Relaxed structures: Fm-3m Ca(100) on Fm-3m Yb(100)

1 cell of Ca(100) on 1 of Yb(100), with [01-1] along [011]; the film is strained by −3.7% and −3.7% in the plane and +5.6% along its normal. The learned potential PET-MAD placed the film on the substrate, for up to three pairs of terminations. DFT then relaxed up to 6 Å on each side of the interface, with the rest of the substrate held and the rest of the film rigid, and the same atoms of each slab alone.

The interface (Ca5Yb5), relaxed in r2SCAN+rVV10:
10
Lattice="3.7827 0 0 0 3.7827 0 0 0 40.32" pbc="T T F"
Yb 3.782 3.774 7.308
Yb 1.889 1.887 10.118
Yb 0 0 12.974
Yb 1.894 1.89 15.52
Yb 0.006 3.78 18.047
Ca 1.901 1.888 20.781
Ca 0.014 3.778 23.69
Ca 1.907 1.885 26.602
Ca 0.013 3.775 29.496
Ca 1.903 1.88 32.307

The strained slab of Fm-3m Ca(100) alone (Ca5), relaxed in r2SCAN+rVV10:
5
Lattice="3.7827 0 0 0 3.7827 0 0 0 25.6" pbc="T T F"
Ca 1.922 1.878 7.2
Ca 0.031 3.77 9.963
Ca 1.923 1.88 12.794
Ca 0.028 3.77 15.688
Ca 1.919 1.875 18.5
